Relaxed surfaces of Be2GaN (P63/mmc)

Miller indices refer to the conventional cell with roughly a = 2.7 Å, c = 12.6 Å. A slab's termination, or an adsorbate's site, needn't be the most stable one. Unless it was free, the lattice is the bulk crystal's, which may come from another functional.

A (0001) slab (4 Be, 2 Ga and 2 N atoms), relaxed in r2SCAN with the first 4 atoms held:
8
Lattice="2.6974 0 0 -1.3487 2.336 0 0 0 24.217" pbc="T T F"
Be 1.349 0.779 9.367
N 0 0 10.138
Be 0 1.557 10.91
Ga 1.349 0.779 13.307
Ga 0 1.557 6.908
Be 0 1.557 15.359
N 0 0 16.5
Be 1.349 0.779 16.873

A (10-12) slab (20 Be, 10 Ga and 10 N atoms), relaxed in r2SCAN with the first 14 atoms held:
40
Lattice="2.6974 0 0 0 13.5077 0 0 0 24.7022" pbc="T T F"
Ga 1.349 0.01 10.525
Be 0 2.529 10.623
Be 1.349 10.73 11.157
Be 0 9.013 11.354
Be 1.349 3.707 11.887
Ga 0 6.226 11.986
N 0 2.714 12.351
N 1.349 9.468 12.351
Ga 0 12.71 12.716
Be 1.349 1.721 12.815
Be 0 9.922 13.349
Be 1.349 8.205 13.545
Be 0 2.899 14.079
Ga 1.349 5.418 14.178
Ga 0 7.014 7.002
Be 0 9.341 7.261
Be 1.349 4.87 7.378
N 1.349 10.134 7.849
N 0 4.007 7.881
Ga 0 0.48 8.287
Be 1.349 3.102 8.42
Be 0 10.91 8.564
Be 1.349 9.456 9.418
Be 0 4.425 9.559
Ga 1.349 7.014 9.669
N 1.349 3.492 10.146
N 0 10.262 10.167
N 0 8.674 14.535
N 1.349 1.936 14.556
Ga 1.349 11.921 15.033
Be 0 1.003 15.144
Be 1.349 9.479 15.285
Be 0 8.026 16.138
Be 1.349 2.326 16.282
Ga 0 4.948 16.415
N 0 1.421 16.821
N 1.349 8.802 16.854
Be 1.349 0.558 17.324
Be 0 9.595 17.441
Ga 0 11.921 17.7
